Relaxed point defects in BaTi4P6O24 (R-3)

Each is one defect in a periodic cell, named by the atoms that it adds and removes. Nearby atoms may have rearranged, and its site needn't be the most stable one. Unless it was free, the lattice is the bulk crystal's, which may come from another functional.

C in place of one O atom (Ba3CO71P18Ti12, charge -2), loosely relaxed in r2SCAN:
105
Lattice="0 4.7899 -7.7568 0 9.5798 7.7568 12.4445 7.1848 0" pbc="T T T"
Ti 8.334 9.538 -7.287
O 2.894 6.172 -6.965
O 7.078 8.511 -6.261
O 7.973 11.149 -6.272
O 11.772 13.328 -5.575
O 1.541 4.657 -5.548
O 11.468 10.719 -5.369
O 3.543 5.719 -4.551
O 5.66 7.388 -4.564
O 3.172 8.42 -4.563
O 7.688 12.941 -4.567
Ti 12.44 11.938 -4.251
Ti 4.107 7.178 -3.485
Ti 8.32 14.388 -3.512
O 0.951 3.476 -3.213
O 0.667 6.173 -3.238
O 5.144 10.764 -3.203
O 2.67 11.853 -3.243
O 10.934 11.828 -3.101
O 9.156 15.67 -2.27
O 4.831 5.838 -2.18
O 2.603 7.254 -2.225
O 4.985 8.489 -2.24
O 8.965 13.005 -2.204
O 6.791 14.505 -2.177
P 1.823 11.939 -1.962
P 1.133 2.726 -1.897
P 5.925 4.795 -1.906
P 1.133 6.835 -1.937
P 9.45 6.799 -1.903
P 5.346 9.946 -1.934
P 10.081 12.008 -1.867
P 5.365 14.027 -1.899
P 9.503 17.132 -1.924
O 1.318 10.549 -1.664
O 0.268 7.979 -1.561
O 10.952 17.294 -1.608
O 2.596 2.861 -1.458
O 8.635 8.016 -1.47
O 6.808 10.051 -1.512
O 9.475 10.658 -1.481
O 0.211 3.249 -0.793
O 6.809 5.323 -0.785
O 1.227 5.796 -0.786
O 4.442 10.385 -0.776
O 2.669 12.511 -0.801
O 5.416 12.989 -0.775
O 10.865 12.585 -0.682
O 8.592 17.51 -0.737
Ti 8.316 9.579 -0.43
Ti 0.04 9.759 -0.375
Ba 4.043 7.287 -0.005
Ba 8.428 14.476 -0.004
Ba 12.395 21.322 0.009
Ti 0.005 4.819 0.427
Ti 4.137 11.978 0.41
O 1.615 8.926 0.743
O 11.145 15.703 0.748
C 12.304 18.444 0.702
O 3.895 3.969 0.778
O 7.064 8.586 0.763
O 9.805 9.01 0.759
O 8.045 11.163 0.758
O 5.628 16.188 0.767
O 1.522 4.321 1.477
O 3 10.911 1.471
O 11.279 10.902 1.496
O 5.666 11.483 1.484
O 3.829 13.536 1.473
O 12.101 13.514 1.517
O 9.767 18.688 1.561
P 2.979 4.442 1.914
P 7.13 7.552 1.896
P 2.349 9.593 1.904
P 10.679 9.562 1.895
P 7.125 11.626 1.892
P 2.963 14.714 1.916
P 11.26 14.738 1.91
P 6.465 16.763 1.916
P 11.288 18.809 1.936
O 3.336 5.899 2.209
O 5.689 7.117 2.173
O 7.455 13.095 2.175
O 7.571 15.747 2.219
O 3.487 8.615 2.28
O 9.831 14.285 2.274
O 1.516 9.846 3.154
O 9.86 9.753 3.179
O 7.359 10.835 3.183
O 11.872 15.325 3.179
O 11.433 18 3.269
Ti 4.186 7.233 3.493
Ti 8.258 14.367 3.507
Ti 12.418 16.782 4.245
O 6.674 14.157 4.534
O 4.83 8.656 4.552
O 9.155 13.155 4.578
O 8.823 15.821 4.58
O 0.719 8.164 5.509
O 0.805 10.832 5.612
O 10.887 16.785 5.55
O 4.482 10.414 6.276
O 5.28 13.047 6.262
O 9.518 15.356 6.994
Ti 4.12 11.972 7.329

C in place of one O atom (Ba3CO71P18Ti12), loosely relaxed in r2SCAN:
105
Lattice="0 4.7899 -7.7568 0 9.5798 7.7568 12.4445 7.1848 0" pbc="T T T"
Ti 8.291 9.657 -7.377
O 2.905 6.214 -7.04
O 7.107 8.577 -6.335
O 7.979 11.201 -6.289
O 1.485 4.808 -5.618
O 11.674 10.678 -5.643
O 11.631 13.375 -5.456
O 3.556 5.744 -4.631
O 5.741 7.381 -4.636
O 3.226 8.421 -4.6
O 7.78 13.006 -4.606
Ti 0.01 4.807 -4.288
Ti 4.214 7.17 -3.579
Ti 8.274 14.472 -3.501
O 1.021 3.589 -3.265
O 0.598 6.231 -3.195
O 5.003 10.773 -3.187
O 10.936 11.674 -3.212
O 4.937 5.786 -2.367
O 2.67 7.222 -2.252
O 5.024 8.481 -2.27
O 9.116 13.091 -2.304
O 6.747 14.396 -2.24
O 8.989 15.74 -2.196
P 1.217 2.775 -1.989
P 9.388 6.939 -1.979
P 10.144 12.019 -1.952
P 1.796 12.099 -2.013
P 5.997 4.775 -1.919
P 1.231 6.821 -1.937
P 5.29 9.95 -1.931
P 5.303 13.994 -1.937
P 9.518 17.164 -1.903
O 1.192 10.71 -1.658
O 2.666 2.889 -1.552
O 0.41 8.042 -1.514
O 8.669 8.189 -1.462
O 6.746 10.148 -1.512
O 9.437 10.766 -1.449
O 10.875 16.966 -1.17
O 2.686 12.555 -0.874
O 8.527 17.776 -0.908
O 0.289 3.211 -0.837
O 1.281 5.82 -0.771
O 4.365 10.342 -0.773
O 11.025 12.578 -0.825
O 5.374 12.961 -0.804
O 6.715 5.444 -0.736
Ti 0.188 9.678 -0.571
Ti 8.251 9.681 -0.426
Ba 4.285 7.118 -0.056
Ba 12.268 7.422 -0.044
Ba 8.247 14.235 -0.009
Ti 0.053 4.775 0.375
Ti 4.117 11.964 0.398
O 3.922 4.003 0.731
O 7.016 8.615 0.748
O 1.457 8.984 0.724
O 5.661 16.217 0.711
O 9.744 9.091 0.813
O 7.974 11.245 0.795
O 12.212 18.233 0.761
O 2.89 10.911 1.412
O 11.32 10.911 1.429
O 3.734 13.53 1.42
O 9.839 18.713 1.379
O 1.547 4.292 1.453
O 5.583 11.49 1.481
O 12.137 13.48 1.539
P 2.943 14.762 1.847
P 6.556 16.79 1.826
P 11.284 18.804 1.849
P 3.007 4.436 1.879
P 7.152 7.613 1.905
P 2.322 9.57 1.864
P 10.6 9.666 1.945
P 7.036 11.68 1.938
O 3.446 8.569 2.129
O 9.86 14.425 2.096
O 7.681 15.805 2.062
O 3.336 5.902 2.184
O 7.32 13.145 2.212
O 5.722 7.161 2.253
P 11.243 14.06 2.607
O 1.521 9.781 3.141
O 9.815 10.027 3.193
O 7.243 10.86 3.208
O 11.891 15.301 3.198
O 11.446 18.025 3.15
Ti 4.147 7.219 3.447
Ti 8.332 14.422 3.516
O 10.986 13.018 3.768
Ti 12.403 16.801 4.208
O 2.505 7.123 4.417
C 9.713 13.289 4.393
O 4.699 8.649 4.533
O 8.656 16.055 4.543
O 6.922 14.002 4.692
O 10.846 16.878 5.426
O 0.834 10.904 5.459
O 0.653 8.301 5.588
O 4.481 10.411 6.251
O 5.323 13.063 6.277
O 9.486 15.514 6.934
Ti 4.175 11.978 7.296

C in place of one O atom (Ba3CO71P18Ti12, charge +2), loosely relaxed in r2SCAN:
105
Lattice="0 4.7899 -7.7568 0 9.5798 7.7568 12.4445 7.1848 0" pbc="T T T"
Ti 8.327 9.668 -7.345
O 2.889 6.26 -7.047
O 7.148 8.553 -6.348
O 7.987 11.167 -6.284
O 11.722 10.669 -5.692
O 1.501 4.898 -5.564
O 11.559 13.329 -5.462
O 3.631 5.784 -4.646
O 5.779 7.445 -4.575
O 3.229 8.439 -4.612
O 7.742 12.933 -4.612
Ti 12.429 11.992 -4.301
Ti 4.184 7.21 -3.557
Ti 8.247 14.361 -3.55
O 1.049 3.624 -3.282
O 0.475 6.245 -3.175
O 5.012 10.801 -3.182
O 10.927 11.577 -3.227
O 4.916 5.838 -2.29
O 2.61 7.187 -2.3
O 9.126 13.047 -2.347
O 4.934 8.516 -2.247
O 6.77 14.396 -2.248
O 9.016 15.714 -2.234
P 1.267 2.815 -2.018
P 10.133 11.948 -1.982
P 1.795 12.132 -2.019
P 5.99 4.832 -1.895
P 1.173 6.817 -1.948
P 9.486 6.888 -1.921
P 5.258 9.975 -1.921
P 5.308 14.033 -1.943
P 9.539 17.054 -1.781
O 1.192 10.741 -1.656
O 2.707 2.95 -1.574
O 8.583 8.065 -1.571
O 0.401 8.063 -1.496
O 6.726 10.109 -1.514
O 9.391 10.709 -1.486
O 10.888 16.948 -1.099
O 0.325 3.206 -0.856
O 2.662 12.607 -0.869
O 8.53 17.772 -0.929
O 6.826 5.467 -0.78
O 1.231 5.832 -0.767
O 4.357 10.411 -0.762
O 10.99 12.509 -0.836
O 5.381 13.015 -0.794
Ti 8.231 9.604 -0.48
Ti 0.269 9.681 -0.541
Ba 4.157 7.164 -0.04
Ba 12.409 7.454 -0.032
Ba 8.22 14.079 -0.048
Ti 0.044 4.72 0.347
Ti 4.106 12.03 0.397
O 3.906 4.06 0.722
O 7.013 8.57 0.729
O 1.571 8.988 0.691
O 9.719 9.048 0.748
O 7.955 11.19 0.775
O 5.614 16.242 0.767
O 12.242 18.161 0.806
O 11.306 10.86 1.398
O 2.898 10.972 1.438
O 3.717 13.581 1.405
O 9.866 18.675 1.388
O 1.525 4.306 1.452
O 5.587 11.581 1.488
O 12.075 13.455 1.569
P 2.99 4.469 1.879
P 7.116 7.563 1.877
P 2.375 9.612 1.867
P 10.555 9.624 1.895
P 7.04 11.598 1.936
P 2.956 14.823 1.856
P 6.511 16.824 1.857
P 11.31 18.797 1.857
O 9.804 14.423 2.105
O 7.623 15.775 2.088
O 3.284 5.937 2.202
O 5.698 7.106 2.213
O 3.504 8.633 2.163
O 7.468 13.036 2.304
P 11.221 14.173 2.545
O 1.504 9.774 3.108
O 9.743 10.024 3.121
O 7.181 10.747 3.184
O 11.847 15.354 3.192
O 11.459 18.068 3.193
Ti 8.171 14.484 3.423
Ti 4.15 7.235 3.456
O 10.931 13.148 3.92
Ti 0.01 9.7 4.232
O 2.513 7.149 4.42
C 9.739 13.183 4.39
O 4.707 8.675 4.536
O 6.828 14.105 4.607
O 8.931 15.73 4.6
O 0.914 10.929 5.433
O 10.894 16.95 5.482
O 0.636 8.313 5.557
O 4.52 10.47 6.244
O 5.385 13.096 6.315
O 9.617 15.51 7.021
Ti 4.174 12.023 7.299

C in place of one O atom (Ba3CO71P18Ti12, charge +4), loosely relaxed in r2SCAN:
105
Lattice="0 4.7899 -7.7568 0 9.5798 7.7568 12.4445 7.1848 0" pbc="T T T"
Ti 8.326 9.784 -7.176
O 2.952 6.205 -7.047
O 7.107 8.673 -6.097
O 8 11.267 -6.118
O 11.839 10.588 -5.719
O 1.555 4.925 -5.52
O 11.481 13.257 -5.518
O 3.559 8.323 -4.792
O 3.757 5.669 -4.66
O 7.712 13.146 -4.562
O 6.192 6.802 -4.516
Ti 12.426 11.932 -4.359
Ti 4.199 7.099 -3.531
Ti 8.311 14.572 -3.532
O 1.075 3.555 -3.353
O 10.931 11.448 -3.28
O 0.465 6.163 -3.209
O 5.019 10.777 -3.208
O 9.441 13.293 -2.454
O 2.624 7.153 -2.431
O 5.015 8.455 -2.371
O 8.931 16.083 -2.405
P 1.39 2.69 -2.165
O 4.909 5.786 -2.21
P 10.198 12.004 -2.073
O 6.917 14.241 -2.085
P 1.196 6.744 -2.015
P 5.209 9.93 -1.963
P 1.718 12.03 -2.034
P 5.422 13.924 -1.87
O 2.831 2.812 -1.745
P 5.994 4.82 -1.746
P 9.534 7.07 -1.711
O 1.019 10.664 -1.747
O 8.534 8.185 -1.622
P 9.581 17.171 -1.603
O 0.425 7.977 -1.549
O 9.203 10.977 -1.52
O 6.636 10.122 -1.448
O 4.678 15.179 -1.418
O 0.498 3.032 -0.922
O 11.134 12.387 -0.9
O 1.341 5.757 -0.835
O 4.213 10.265 -0.843
O 2.508 12.467 -0.806
O 5.305 12.84 -0.785
O 10.74 16.588 -0.814
O 8.584 17.923 -0.774
O 6.767 5.479 -0.608
Ti 0.216 9.577 -0.557
O 9.586 6.143 -0.519
Ti 8.179 9.745 -0.472
Ba 0.208 0.207 -0.031
Ba 4.185 7.25 -0.032
Ba 8.667 13.889 0.003
Ti 0.225 4.479 0.226
Ti 3.986 11.91 0.368
O 3.873 4.112 0.532
O 1.635 8.907 0.549
O 7.065 8.641 0.748
O 9.714 9.212 0.657
O 7.843 11.33 0.827
O 5.577 16.391 0.832
O 12.208 18.053 0.796
C 12.081 13.719 1.102
O 11.682 14.77 1.182
O 11.461 10.82 1.37
O 3.703 13.483 1.382
O 9.867 18.724 1.449
O 1.598 4.285 1.51
O 2.737 10.926 1.509
O 5.402 11.233 1.473
O 7.839 15.824 1.66
P 3.113 4.453 1.805
P 2.285 9.518 1.827
P 10.577 9.642 1.847
P 6.648 16.829 1.791
P 6.796 11.603 1.915
P 3.015 14.761 1.855
P 11.334 18.741 1.863
P 7.127 7.697 1.951
O 6.799 13.194 2.075
O 3.38 5.899 2.197
O 5.703 7.234 2.239
O 3.439 8.61 2.208
O 1.239 9.453 2.95
O 9.762 10.125 3.036
O 9.146 14.004 3.064
Ti 7.3 14.615 3.106
O 11.426 18.002 3.2
O 7.157 10.993 3.252
Ti 4.176 7.264 3.485
O 11.289 15.209 3.683
P 10.034 14.585 4.154
Ti 12.389 16.802 4.245
O 2.539 7.092 4.468
O 4.819 8.666 4.559
O 6.913 14.142 4.783
O 9.086 15.692 4.788
O 10.325 13.462 5.19
O 1.029 10.812 5.287
O 0.608 8.261 5.53
O 10.931 17.104 5.664
O 5.467 13.027 6.331
Ti 4.216 11.966 7.264

C in place of one O atom (Ba3CO71P18Ti12, charge -1, atomic moments summing to 0.5 μB), loosely relaxed in r2SCAN:
105
Lattice="0 4.7899 -7.7568 0 9.5798 7.7568 12.4445 7.1848 0" pbc="T T T"
Ti 8.282 9.554 -7.314
O 2.891 6.17 -6.97
O 7.08 8.508 -6.272
O 7.956 11.137 -6.283
O 1.54 4.661 -5.549
O 11.774 13.343 -5.549
O 11.478 10.734 -5.392
O 3.544 5.724 -4.554
O 5.668 7.389 -4.569
O 3.175 8.419 -4.559
O 7.715 12.925 -4.568
Ti 0.015 4.777 -4.237
Ti 4.121 7.184 -3.495
Ti 8.315 14.377 -3.513
O 0.96 3.495 -3.21
O 0.675 6.193 -3.225
O 5.14 10.772 -3.191
O 2.656 11.836 -3.235
O 10.95 11.827 -3.107
O 9.158 15.674 -2.253
O 4.838 5.833 -2.193
O 2.62 7.262 -2.209
O 4.991 8.49 -2.24
O 8.984 13.009 -2.208
O 6.787 14.482 -2.186
P 1.814 11.944 -1.959
P 1.138 2.736 -1.897
P 5.922 4.786 -1.919
P 1.166 6.826 -1.92
P 9.449 6.798 -1.905
P 5.346 9.947 -1.925
P 10.097 12.009 -1.87
P 5.351 14.026 -1.912
P 9.479 17.135 -1.914
O 1.282 10.558 -1.652
O 2.598 2.862 -1.457
O 0.301 7.982 -1.538
O 8.648 8.019 -1.466
O 6.807 10.058 -1.497
O 9.486 10.663 -1.481
O 10.934 17.301 -1.541
O 0.215 3.248 -0.789
O 6.803 5.327 -0.791
O 1.247 5.794 -0.776
O 4.432 10.382 -0.771
O 2.642 12.508 -0.789
O 5.394 12.985 -0.788
O 10.883 12.589 -0.687
O 8.565 17.526 -0.741
Ti 8.324 9.586 -0.432
Ti 0.024 9.679 -0.449
Ba 4.098 7.266 0.003
Ba 8.407 14.437 0.007
Ba 12.384 21.399 0.02
Ti 0.005 4.812 0.44
Ti 4.147 11.98 0.413
O 11.134 15.676 0.701
C 12.227 18.414 0.711
O 3.9 3.967 0.781
O 7.07 8.584 0.766
O 1.551 8.992 0.753
O 9.818 9.007 0.765
O 8.052 11.158 0.767
O 5.631 16.181 0.765
O 1.525 4.317 1.481
O 2.982 10.922 1.478
O 11.281 10.909 1.501
O 5.668 11.487 1.475
O 3.826 13.534 1.47
O 12.113 13.521 1.523
O 9.755 18.681 1.55
P 2.983 4.439 1.915
P 7.132 7.555 1.901
P 2.342 9.601 1.911
P 10.677 9.571 1.906
P 7.126 11.617 1.899
P 2.966 14.716 1.914
P 11.258 14.739 1.889
P 6.47 16.755 1.91
P 11.222 18.832 2.002
O 3.34 5.896 2.212
O 5.691 7.128 2.19
O 7.464 13.082 2.193
O 7.578 15.743 2.215
O 3.452 8.596 2.257
O 9.836 14.288 2.27
O 11.867 15.377 3.138
O 9.854 9.773 3.184
O 1.514 9.86 3.169
O 7.342 10.816 3.186
O 11.419 18.047 3.317
Ti 4.182 7.22 3.496
Ti 8.266 14.371 3.5
Ti 12.425 16.775 4.256
O 4.803 8.663 4.541
O 6.691 14.145 4.535
O 9.189 13.163 4.585
O 8.818 15.824 4.579
O 0.708 8.171 5.506
O 10.893 16.767 5.546
O 0.802 10.842 5.603
O 4.482 10.418 6.271
O 5.286 13.044 6.263
O 9.509 15.35 6.99
Ti 4.121 11.968 7.329

C in place of one O atom (Ba3CO71P18Ti12, charge +1, atomic moments summing to 0.6 μB), loosely relaxed in r2SCAN:
105
Lattice="0 4.7899 -7.7568 0 9.5798 7.7568 12.4445 7.1848 0" pbc="T T T"
Ti 8.316 9.661 -7.367
O 2.897 6.241 -7.048
O 7.143 8.556 -6.345
O 7.981 11.181 -6.287
O 11.715 10.677 -5.681
O 1.501 4.867 -5.582
O 11.59 13.351 -5.455
O 3.613 5.769 -4.648
O 5.781 7.418 -4.595
O 3.241 8.431 -4.611
O 7.756 12.971 -4.606
Ti 0 4.805 -4.293
Ti 4.21 7.194 -3.571
Ti 8.261 14.418 -3.524
O 1.04 3.606 -3.272
O 0.532 6.233 -3.178
O 5.009 10.787 -3.189
O 10.934 11.609 -3.218
O 4.939 5.812 -2.335
O 2.643 7.194 -2.282
O 4.973 8.501 -2.253
O 9.127 13.064 -2.336
O 6.759 14.384 -2.24
O 9 15.709 -2.191
P 1.244 2.794 -2.001
P 9.435 6.926 -1.959
P 10.141 11.978 -1.968
P 1.787 12.12 -2.014
P 6.003 4.803 -1.905
P 1.206 6.814 -1.94
P 5.265 9.968 -1.925
P 5.302 14.014 -1.942
P 9.527 17.097 -1.842
O 1.193 10.726 -1.653
O 2.689 2.922 -1.559
O 0.412 8.051 -1.504
O 8.609 8.133 -1.519
O 6.723 10.136 -1.499
O 9.408 10.74 -1.461
O 10.882 16.955 -1.138
O 2.653 12.598 -0.864
O 8.529 17.763 -0.912
O 0.308 3.209 -0.846
O 6.773 5.459 -0.753
O 1.263 5.824 -0.764
O 4.341 10.385 -0.777
O 11.012 12.54 -0.833
O 5.367 12.988 -0.801
Ti 0.228 9.677 -0.557
Ti 8.233 9.641 -0.451
Ba 4.219 7.128 -0.046
Ba 12.358 7.448 -0.043
Ba 8.246 14.142 -0.028
Ti 0.047 4.755 0.373
Ti 4.103 12 0.393
O 3.914 4.046 0.722
O 7.012 8.591 0.742
O 1.522 8.978 0.7
O 9.73 9.064 0.775
O 7.96 11.212 0.792
O 5.629 16.235 0.752
O 12.233 18.183 0.791
O 2.887 10.944 1.421
O 11.31 10.881 1.409
O 3.724 13.558 1.409
O 9.861 18.707 1.377
O 1.536 4.291 1.456
O 5.576 11.522 1.478
O 12.104 13.469 1.564
P 2.956 14.798 1.849
P 6.543 16.802 1.846
P 2.999 4.456 1.878
P 7.132 7.585 1.893
P 2.347 9.59 1.861
P 10.573 9.642 1.916
P 7.028 11.636 1.94
P 11.304 18.805 1.85
O 3.478 8.606 2.146
O 9.823 14.399 2.108
O 7.653 15.773 2.069
O 3.299 5.925 2.195
O 5.708 7.131 2.231
O 7.377 13.09 2.258
P 11.228 14.105 2.599
O 1.508 9.774 3.119
O 9.769 10.026 3.149
O 7.201 10.802 3.202
O 11.844 15.352 3.175
O 11.45 18.067 3.18
Ti 4.145 7.23 3.451
Ti 8.254 14.449 3.467
O 10.975 13.091 3.846
Ti 12.42 16.848 4.212
O 2.513 7.14 4.427
C 9.721 13.224 4.396
O 4.7 8.668 4.53
O 8.802 15.919 4.543
O 6.894 14.045 4.659
O 0.883 10.915 5.441
O 10.872 16.937 5.464
O 0.629 8.302 5.56
O 4.508 10.448 6.247
O 5.36 13.081 6.299
O 9.545 15.51 6.957
Ti 4.179 12.006 7.299

C in place of one O atom (Ba3CO71P18Ti12, charge +3, atomic moments summing to 0.9 μB), loosely relaxed in r2SCAN:
105
Lattice="0 4.7899 -7.7568 0 9.5798 7.7568 12.4445 7.1848 0" pbc="T T T"
Ti 8.322 9.787 -7.182
O 2.95 6.198 -7.046
O 7.091 8.697 -6.113
O 8.004 11.272 -6.119
O 11.85 10.578 -5.731
O 1.561 4.916 -5.52
O 11.459 13.226 -5.509
O 3.596 8.329 -4.795
O 3.768 5.666 -4.666
O 6.188 6.852 -4.521
O 7.678 13.133 -4.547
Ti 12.429 11.931 -4.353
Ti 4.249 7.103 -3.546
Ti 8.291 14.567 -3.525
O 1.067 3.559 -3.343
O 10.925 11.463 -3.275
O 0.488 6.178 -3.237
O 5.014 10.766 -3.2
O 2.653 7.178 -2.473
O 9.41 13.285 -2.444
O 8.919 16.088 -2.414
O 5.04 8.45 -2.345
O 4.936 5.782 -2.229
P 1.359 2.703 -2.136
P 10.194 12.012 -2.063
O 6.91 14.241 -2.061
P 1.237 6.745 -2.042
P 1.715 12.032 -2.021
P 5.217 9.926 -1.949
P 5.415 13.924 -1.86
P 6.02 4.808 -1.76
O 2.814 2.805 -1.738
P 9.529 7.066 -1.727
O 1.016 10.667 -1.738
O 0.456 7.979 -1.569
O 8.529 8.181 -1.628
P 9.578 17.176 -1.62
O 9.218 10.965 -1.509
O 6.641 10.137 -1.438
O 4.663 15.175 -1.417
O 0.47 3.029 -0.913
O 1.406 5.756 -0.888
O 11.125 12.42 -0.902
O 4.211 10.259 -0.838
O 2.508 12.461 -0.794
O 5.291 12.833 -0.783
O 10.744 16.586 -0.845
O 8.593 17.92 -0.768
O 6.763 5.478 -0.601
Ti 0.216 9.556 -0.561
O 9.58 6.139 -0.534
Ti 8.189 9.74 -0.459
Ba 0.197 0.261 -0.03
Ba 4.161 7.209 -0.037
Ba 8.692 13.895 0.043
Ti 0.215 4.544 0.267
Ti 3.992 11.901 0.375
O 3.849 4.122 0.531
O 1.647 8.902 0.549
O 9.699 9.184 0.668
O 7.054 8.637 0.751
O 7.85 11.312 0.829
O 5.568 16.404 0.83
O 12.202 18.03 0.798
C 12.072 13.729 1.076
O 11.682 14.793 1.145
O 11.428 10.802 1.411
O 3.705 13.476 1.384
O 9.867 18.73 1.449
O 2.737 10.921 1.517
O 5.407 11.209 1.461
O 1.593 4.298 1.569
O 7.852 15.866 1.64
P 3.106 4.454 1.82
P 2.287 9.511 1.831
P 6.649 16.844 1.779
P 10.569 9.627 1.857
P 6.796 11.602 1.912
P 3.02 14.757 1.857
P 11.336 18.735 1.858
P 7.117 7.692 1.952
O 6.79 13.175 2.061
O 3.39 5.901 2.213
O 5.694 7.216 2.23
O 3.443 8.605 2.211
O 1.243 9.446 2.953
O 9.17 14.014 3.016
O 9.734 10.076 3.052
Ti 7.285 14.638 3.095
O 7.143 10.978 3.248
O 11.429 18.003 3.201
Ti 4.176 7.256 3.49
O 11.301 15.212 3.684
P 10.031 14.586 4.12
Ti 12.388 16.805 4.25
O 2.538 7.098 4.48
O 4.828 8.658 4.562
O 6.962 14.111 4.815
O 9.093 15.7 4.765
O 10.311 13.468 5.172
O 1.015 10.819 5.283
O 0.608 8.268 5.547
O 10.927 17.108 5.662
O 5.454 13.032 6.34
Ti 4.202 11.977 7.261

V in place of one Ti atom (Ba3O72P18Ti11V, charge -1, atomic moments summing to 1.8 μB), loosely relaxed in r2SCAN:
105
Lattice="0 4.7899 -7.7568 0 9.5798 7.7568 12.4445 7.1848 0" pbc="T T T"
Ba 0.015 4.824 -7.725
Ti 8.298 9.57 -7.324
O 2.932 6.18 -6.983
O 7.121 8.504 -6.272
O 7.955 11.127 -6.276
O 1.566 4.699 -5.58
O 11.57 10.665 -5.618
O 11.733 13.376 -5.575
O 3.595 5.728 -4.573
O 5.696 7.412 -4.557
O 3.18 8.405 -4.57
O 7.718 12.916 -4.57
V 12.423 11.97 -4.294
Ti 4.128 7.175 -3.503
Ti 8.315 14.357 -3.51
O 1.028 3.57 -3.197
O 0.524 6.299 -3.17
O 5.113 10.747 -3.191
O 10.852 11.682 -3.203
O 2.607 11.762 -3.189
O 4.857 5.818 -2.216
O 2.616 7.248 -2.227
O 4.976 8.48 -2.216
O 9.002 13.011 -2.226
O 6.771 14.441 -2.215
O 9.13 15.665 -2.223
P 1.18 2.775 -1.94
P 5.948 4.788 -1.91
P 1.16 6.822 -1.93
P 9.463 6.825 -1.91
P 5.317 9.94 -1.908
P 1.798 11.987 -1.911
P 10.1 11.966 -1.937
P 5.334 14.009 -1.911
P 9.472 17.125 -1.915
O 2.639 2.853 -1.462
O 8.626 8.026 -1.482
O 6.773 10.07 -1.478
O 1.177 10.662 -1.484
O 9.439 10.667 -1.453
O 10.928 17.247 -1.483
O 0.378 8.053 -1.445
O 0.268 3.213 -0.775
O 6.797 5.36 -0.77
O 1.254 5.822 -0.758
O 4.392 10.394 -0.773
O 10.936 12.548 -0.78
O 2.652 12.557 -0.771
O 5.406 12.982 -0.774
O 8.539 17.571 -0.783
Ti 0.006 9.576 -0.426
Ti 8.296 9.586 -0.427
Ba 4.103 7.188 -0.003
Ba 8.328 14.341 -0.002
Ti 0.001 4.793 0.399
Ti 4.15 11.987 0.432
O 3.899 3.994 0.772
O 7.039 8.564 0.771
O 1.519 9.006 0.781
O 9.773 9.03 0.765
O 8.033 11.168 0.785
O 11.194 15.74 0.77
O 5.65 16.191 0.776
O 12.187 18.306 0.768
O 1.513 4.305 1.48
O 2.98 10.913 1.488
O 11.249 10.934 1.463
O 5.657 11.491 1.489
O 3.847 13.535 1.47
O 12.109 13.526 1.49
O 9.796 18.626 1.455
P 2.968 4.428 1.912
P 7.12 7.542 1.909
P 2.353 9.592 1.924
P 10.645 9.602 1.897
P 7.114 11.607 1.928
P 2.984 14.724 1.909
P 11.282 14.73 1.921
P 6.493 16.761 1.92
P 11.258 18.792 1.89
O 3.31 5.89 2.231
O 5.682 7.108 2.218
O 3.449 8.564 2.238
O 7.462 13.069 2.234
O 9.841 14.302 2.237
O 7.589 15.73 2.22
O 1.547 9.822 3.197
O 9.827 9.833 3.172
O 7.31 10.797 3.205
O 11.88 15.322 3.194
O 11.459 17.983 3.178
Ti 4.151 7.185 3.512
Ti 8.298 14.37 3.509
Ti 12.437 16.798 4.253
O 4.74 8.633 4.565
O 9.268 13.146 4.563
O 6.753 14.144 4.567
O 8.867 15.822 4.566
O 0.709 8.225 5.536
O 0.82 10.882 5.535
O 10.899 16.836 5.536
O 4.497 10.419 6.273
O 5.325 13.044 6.273
O 9.534 15.377 6.981
Ti 4.14 11.974 7.329
